Relaxed structures from a DFT study of one Ir atom on free-standing monolayer 1H-MoSe2 with a vacancy of one Mo and all its six Se neighbours

They can include metastable forms and reference structures, such as a clean host or a free molecule. Learned potentials proposed many of the starting structures, and made any amorphous part.

A slab (IrMo26Se48, net moment 3 μB), relaxed in r2SCAN+rVV10:
75
Lattice="14.8664 8.5831 0 -14.8664 8.5831 0 0 0 17" pbc="T T F"
Se 1.588 4.883 6.749
Se -8.303 4.817 6.846
Se -4.947 4.777 6.811
Se 4.874 4.778 6.846
Se -10.004 7.644 6.766
Se 9.947 7.606 6.819
Se -6.645 7.662 6.837
Se 3.25 7.749 6.842
Se 6.569 7.685 6.85
Se -8.376 10.519 6.843
Se 8.24 10.52 6.811
Se -3.386 13.43 6.84
Se 3.067 1.842 6.92
Se -1.546 4.627 6.863
Se 8.166 4.766 6.852
Se -3.294 7.621 6.871
Se -0.036 7.727 6.862
Se -5 10.515 6.862
Se -1.667 10.632 6.889
Se 4.874 10.612 6.85
Se 1.558 10.676 6.874
Se 3.148 13.566 6.864
Se -0.085 13.834 6.97
Se 11.876 10.302 7.37
Mo -4.965 2.868 8.399
Mo 4.82 2.861 8.489
Mo 1.5 3.155 8.498
Mo -3.275 5.647 8.489
Mo -6.618 5.748 8.485
Mo 6.526 5.749 8.498
Mo 9.797 5.702 8.537
Mo -9.968 5.796 8.503
Mo 0.001 5.794 8.523
Mo 3.246 5.811 8.484
Mo -11.594 8.402 8.512
Mo -8.343 8.602 8.483
Mo -4.985 8.591 8.502
Mo 8.264 8.623 8.482
Mo -1.673 8.668 8.519
Mo 1.603 8.718 8.511
Mo 4.908 8.684 8.494
Mo -6.702 11.44 8.509
Mo -3.367 11.505 8.528
Mo 6.581 11.492 8.492
Mo 3.22 11.608 8.514
Mo -0.052 11.677 8.532
Mo -0.991 2.903 8.585
Mo 11.581 8.054 8.612
Mo -2.016 14.516 8.571
Mo 1.763 14.74 8.558
Ir 0.975 0.733 9.072
Se 13.586 9.086 9.67
Se -4.939 4.713 10.107
Se -8.284 4.811 10.139
Se 4.854 4.782 10.136
Se -3.312 7.602 10.138
Se -6.655 7.652 10.141
Se 3.265 7.735 10.149
Se 6.57 7.697 10.131
Se -8.397 10.495 10.144
Se 8.308 10.529 10.11
Se 4.896 10.601 10.149
Se -0.093 13.8 10.122
Se 2.967 1.786 10.195
Se -1.576 4.628 10.197
Se 8.128 4.751 10.176
Se 1.634 4.893 10.222
Se -9.973 7.66 10.2
Se -0.031 7.731 10.174
Se -5.018 10.497 10.164
Se -1.672 10.617 10.167
Se 1.574 10.663 10.167
Se -3.427 13.396 10.245
Se 3.193 13.556 10.188
Se 9.87 7.602 10.251

A slab (IrMo26Se48, net moment 3 μB), relaxed in r2SCAN+rVV10:
75
Lattice="14.8664 8.5831 0 -14.8664 8.5831 0 0 0 17" pbc="T T F"
Se -4.981 4.722 6.726
Se -1.661 10.471 6.734
Se 1.598 10.493 6.726
Se 8.237 10.493 6.734
Se 3.052 1.763 6.771
Se -1.578 4.519 6.76
Se 1.606 4.604 6.77
Se 4.926 4.708 6.796
Se 8.286 4.785 6.801
Se -3.31 7.537 6.768
Se -0.013 7.544 6.768
Se -6.66 7.636 6.767
Se 3.282 7.581 6.767
Se 6.62 7.631 6.787
Se 10.058 7.647 6.781
Se -10.077 7.673 6.77
Se -8.327 10.497 6.796
Se -4.949 10.502 6.787
Se 4.872 10.533 6.768
Se 6.526 13.384 6.768
Se -3.216 13.472 6.781
Se 3.124 13.542 6.76
Se 11.86 10.282 6.954
Se -0.032 13.716 6.954
Mo 9.91 11.409 8.331
Mo -0.031 11.462 8.33
Mo -1.17 2.6 8.45
Mo 1.418 2.686 8.43
Mo -3.301 5.57 8.394
Mo -0.018 5.6 8.419
Mo -6.642 5.713 8.41
Mo 3.272 5.658 8.427
Mo 6.601 5.708 8.441
Mo -11.831 8.469 8.43
Mo -1.66 8.534 8.406
Mo -8.331 8.589 8.428
Mo -4.966 8.55 8.416
Mo 1.626 8.559 8.409
Mo 4.921 8.592 8.416
Mo 8.309 8.622 8.411
Mo -6.623 11.447 8.441
Mo -3.246 11.469 8.411
Mo 3.172 11.523 8.394
Mo 6.56 11.463 8.406
Mo 4.84 14.352 8.419
Mo 1.667 14.857 8.449
Mo 4.852 2.802 8.455
Mo 9.963 5.753 8.46
Mo 11.879 8.237 8.471
Mo -1.795 14.755 8.471
Ir 0.127 0.079 8.914
Se -1.628 4.484 10.041
Se -4.962 4.675 10.029
Se -3.305 7.524 10.04
Se -1.618 10.496 10.031
Se 1.567 10.533 10.028
Se 4.862 10.543 10.041
Se 8.28 10.518 10.031
Se 3.068 13.517 10.04
Se 3.051 1.762 10.104
Se 1.602 4.598 10.055
Se 4.922 4.726 10.087
Se 8.278 4.78 10.096
Se -0.019 7.549 10.053
Se -6.647 7.62 10.067
Se 3.275 7.601 10.067
Se -10.083 7.673 10.055
Se 6.621 7.66 10.061
Se 10.067 7.703 10.092
Se -8.313 10.485 10.087
Se -4.923 10.488 10.061
Se 6.527 13.377 10.053
Se -3.162 13.451 10.092
Se 13.145 9.566 10.274
Se -0.01 15.19 10.273

A slab (IrMo26Se48, net moment 3 μB), relaxed in r2SCAN+rVV10:
75
Lattice="14.8664 8.5831 0 -14.8664 8.5831 0 0 0 17" pbc="T T F"
Se 3.06 1.925 6.835
Se -1.565 4.663 6.814
Se -8.332 4.81 6.826
Se -4.968 4.766 6.787
Se 1.587 4.787 6.814
Se 4.91 4.77 6.843
Se 8.219 4.766 6.838
Se -6.658 7.649 6.813
Se -3.314 7.596 6.837
Se 10.045 7.606 6.814
Se -10.032 7.696 6.786
Se -0.018 7.665 6.838
Se 3.282 7.659 6.833
Se 6.63 7.655 6.837
Se -8.345 10.506 6.83
Se -4.993 10.494 6.833
Se -1.676 10.529 6.843
Se 4.913 10.525 6.813
Se 8.255 10.502 6.787
Se 1.595 10.557 6.83
Se -3.353 13.398 6.814
Se 3.185 13.422 6.786
Se -0.138 13.553 6.835
Se -3.023 1.745 7.293
Ir -13.914 8.033 8.297
Mo -4.975 2.872 8.384
Mo -11.649 8.625 8.448
Mo 1.572 14.359 8.448
Mo 4.864 2.864 8.493
Mo 1.381 3.01 8.505
Mo -3.295 5.645 8.466
Mo -6.636 5.74 8.462
Mo 3.269 5.746 8.492
Mo 6.581 5.735 8.49
Mo 9.871 5.708 8.514
Mo -10.031 5.791 8.457
Mo -0.008 5.763 8.514
Mo -8.328 8.595 8.474
Mo -4.991 8.572 8.477
Mo -1.677 8.599 8.49
Mo 1.628 8.637 8.489
Mo 4.947 8.619 8.477
Mo 8.33 8.613 8.466
Mo -6.666 11.438 8.489
Mo -3.342 11.462 8.492
Mo -0.048 11.522 8.493
Mo 3.259 11.497 8.474
Mo 6.577 11.46 8.462
Mo -1.917 14.465 8.506
Mo -1.159 2.983 8.574
Mo 11.702 8.096 8.575
Se -0.912 0.525 9.34
Se 3.062 1.917 10.131
Se -4.962 4.71 10.091
Se -8.336 4.812 10.091
Se 4.913 4.774 10.14
Se -6.66 7.632 10.127
Se -3.33 7.582 10.118
Se -10.05 7.688 10.14
Se 3.292 7.669 10.139
Se 6.635 7.675 10.118
Se -8.345 10.489 10.136
Se -4.996 10.481 10.139
Se -1.679 10.524 10.14
Se 4.927 10.535 10.127
Se 8.306 10.525 10.091
Se 1.61 10.565 10.136
Se 3.184 13.442 10.14
Se -0.129 13.555 10.131
Se -1.611 4.699 10.214
Se 1.604 4.797 10.19
Se 8.199 4.754 10.157
Se 9.991 7.628 10.214
Se -0.018 7.689 10.157
Se -3.353 13.378 10.19

A slab (IrMo26Se48, net moment 1 μB), relaxed in r2SCAN+rVV10:
75
Lattice="14.8664 8.5831 0 -14.8664 8.5831 0 0 0 17" pbc="T T F"
Se -4.926 4.736 6.849
Se 4.925 4.737 6.849
Se -8.264 4.782 6.847
Se 8.263 4.782 6.847
Se -10 7.647 6.838
Se 9.998 7.647 6.839
Se -11.688 10.326 6.846
Se 11.687 10.326 6.846
Se -3.247 13.458 6.837
Se 3.245 13.458 6.837
Se -1.627 4.598 6.855
Se 1.626 4.598 6.855
Se -6.611 7.636 6.85
Se -3.279 7.612 6.852
Se -0.001 7.575 6.859
Se 3.277 7.612 6.852
Se 6.609 7.636 6.851
Se -8.284 10.496 6.854
Se -4.929 10.515 6.851
Se 4.928 10.515 6.851
Se 8.283 10.496 6.854
Se -1.609 10.562 6.864
Se 1.607 10.562 6.864
Se -0.001 13.769 6.907
Ir -0.001 0.864 8.499
Mo -1.572 2.642 8.5
Mo 1.57 2.642 8.5
Mo -0.001 5.612 8.5
Mo -6.595 5.714 8.5
Mo -3.276 5.672 8.5
Mo 3.274 5.672 8.5
Mo 6.593 5.714 8.5
Mo -9.932 5.755 8.5
Mo 9.931 5.755 8.5
Mo -11.702 8.391 8.5
Mo 11.701 8.391 8.5
Mo -8.286 8.59 8.5
Mo -4.94 8.588 8.5
Mo -1.632 8.593 8.5
Mo 1.631 8.593 8.5
Mo 4.939 8.588 8.5
Mo 8.285 8.59 8.5
Mo -9.968 11.407 8.5
Mo 9.966 11.406 8.5
Mo -6.606 11.456 8.5
Mo -3.272 11.502 8.5
Mo 3.27 11.502 8.5
Mo 6.604 11.456 8.5
Mo -0.001 11.615 8.5
Mo -1.812 14.61 8.5
Mo 1.811 14.61 8.5
Se -1.627 4.597 10.145
Se 1.626 4.597 10.145
Se -6.611 7.636 10.15
Se -3.279 7.611 10.148
Se -0.001 7.575 10.141
Se 3.277 7.611 10.148
Se 6.609 7.636 10.15
Se -8.285 10.496 10.146
Se -4.929 10.515 10.149
Se 4.927 10.515 10.149
Se 8.283 10.496 10.146
Se -1.609 10.562 10.137
Se 1.607 10.562 10.137
Se -0.001 13.769 10.093
Se -4.926 4.736 10.151
Se 4.924 4.736 10.151
Se -8.264 4.782 10.154
Se 8.263 4.782 10.154
Se -10 7.647 10.161
Se 9.999 7.647 10.161
Se -11.689 10.326 10.154
Se 11.687 10.326 10.154
Se -3.247 13.458 10.163
Se 3.245 13.458 10.163

A slab (IrMo26Se48, net moment 1 μB), relaxed in r2SCAN+rVV10:
75
Lattice="14.8664 8.5831 0 -14.8664 8.5831 0 0 0 17" pbc="T T F"
Se -3.147 1.837 6.785
Se 1.582 4.531 6.837
Se -1.621 4.595 6.816
Se 4.916 4.644 6.838
Se -4.945 4.721 6.829
Se -0.004 7.549 6.816
Se 3.29 7.532 6.815
Se -9.968 7.575 6.804
Se -6.608 7.614 6.839
Se -3.288 7.581 6.83
Se 6.621 7.575 6.824
Se 10.04 7.64 6.817
Se -4.92 10.506 6.849
Se -1.608 10.506 6.787
Se 1.647 10.465 6.771
Se 4.934 10.469 6.818
Se 8.289 10.452 6.819
Se -6.559 13.342 6.844
Se 6.604 13.323 6.831
Se 3.243 13.448 6.793
Se -3.143 13.481 6.847
Se -11.893 10.218 6.865
Se -8.324 10.455 6.854
Se 0.089 13.713 6.933
Mo 11.788 8.605 8.441
Mo 3.237 11.449 8.442
Mo 0.038 11.476 8.385
Mo -1.548 14.75 8.447
Mo 1.277 2.642 8.468
Mo -1.445 2.702 8.472
Mo -3.279 5.64 8.476
Mo -0.018 5.602 8.468
Mo 3.257 5.597 8.465
Mo -6.602 5.687 8.487
Mo 6.603 5.661 8.479
Mo -11.687 8.243 8.469
Mo -8.284 8.549 8.493
Mo 1.644 8.535 8.454
Mo 4.942 8.531 8.464
Mo 8.305 8.549 8.464
Mo -4.931 8.565 8.487
Mo -1.631 8.569 8.467
Mo -10.054 11.317 8.483
Mo -6.611 11.431 8.489
Mo 6.611 11.408 8.471
Mo 9.963 11.389 8.467
Mo -3.208 11.502 8.463
Mo -4.852 14.331 8.481
Mo 4.93 14.272 8.485
Mo 1.838 14.778 8.485
Ir 14.253 8.618 8.693
Se -3.137 1.829 10.136
Se 1.575 4.531 10.102
Se -1.608 4.593 10.133
Se -4.935 4.708 10.128
Se 4.907 4.657 10.116
Se 3.282 7.541 10.106
Se -6.603 7.611 10.14
Se -3.271 7.582 10.123
Se 0.006 7.554 10.104
Se 6.621 7.589 10.116
Se 10.071 7.662 10.095
Se -11.913 10.214 10.088
Se 8.291 10.447 10.118
Se -8.327 10.461 10.125
Se -4.897 10.517 10.117
Se -1.575 10.539 10.086
Se 1.608 10.498 10.081
Se 4.906 10.471 10.1
Se 6.597 13.309 10.137
Se -6.553 13.353 10.123
Se 3.147 13.43 10.11
Se -3.04 13.513 10.079
Se -9.984 7.576 10.157
Se 0.147 15.467 10.229

A slab (Mo26Se48), relaxed in r2SCAN+rVV10:
74
Lattice="14.8664 8.5831 0 -14.8664 8.5831 0 0 0 17" pbc="T T F"
Se -1.577 4.638 6.816
Se -4.956 4.764 6.81
Se 1.566 4.756 6.822
Se -9.99 7.638 6.824
Se 9.952 7.632 6.784
Se 8.237 10.503 6.81
Se 3.24 13.458 6.839
Se 2.965 1.746 6.914
Se 4.871 4.727 6.875
Se -8.279 4.788 6.861
Se 8.221 4.782 6.876
Se -3.303 7.619 6.878
Se 6.571 7.64 6.869
Se -6.634 7.663 6.863
Se -0.037 7.662 6.88
Se 3.245 7.65 6.871
Se -8.363 10.507 6.881
Se -4.966 10.544 6.888
Se 4.894 10.533 6.867
Se -1.661 10.596 6.886
Se 1.577 10.593 6.891
Se -3.288 13.496 6.851
Se -0.018 13.738 6.961
Se -3.115 1.808 7.062
Mo 9.895 11.434 8.406
Mo 4.795 2.812 8.514
Mo -1.217 2.853 8.481
Mo 1.299 2.952 8.481
Mo -3.286 5.632 8.487
Mo -6.605 5.735 8.503
Mo -0.04 5.714 8.528
Mo 3.236 5.716 8.515
Mo 6.55 5.717 8.52
Mo -9.948 5.756 8.516
Mo 9.888 5.775 8.533
Mo -11.65 8.324 8.507
Mo 11.587 8.276 8.48
Mo -8.321 8.591 8.517
Mo -4.969 8.599 8.52
Mo -1.674 8.636 8.529
Mo 1.607 8.638 8.53
Mo 4.906 8.612 8.517
Mo 8.285 8.613 8.485
Mo -6.667 11.461 8.529
Mo 3.252 11.532 8.525
Mo 6.59 11.453 8.506
Mo -3.305 11.558 8.534
Mo -0.049 11.603 8.535
Mo 1.831 14.561 8.526
Mo -1.903 14.657 8.527
Se 14.044 8.678 8.603
Se 2.933 1.739 10.094
Se -4.933 4.694 10.121
Se -3.312 7.583 10.147
Se 6.596 7.661 10.145
Se 8.309 10.507 10.128
Se -0.023 13.727 10.102
Se -1.632 4.562 10.18
Se 1.561 4.716 10.193
Se 4.867 4.726 10.161
Se -8.266 4.783 10.155
Se 8.211 4.79 10.18
Se -9.998 7.641 10.203
Se -6.634 7.645 10.164
Se 3.255 7.642 10.174
Se -0.041 7.657 10.181
Se 9.977 7.71 10.212
Se -8.375 10.502 10.161
Se -4.97 10.534 10.169
Se 4.914 10.533 10.165
Se -1.663 10.589 10.18
Se 1.586 10.592 10.17
Se -3.292 13.508 10.216
Se 3.249 13.46 10.208
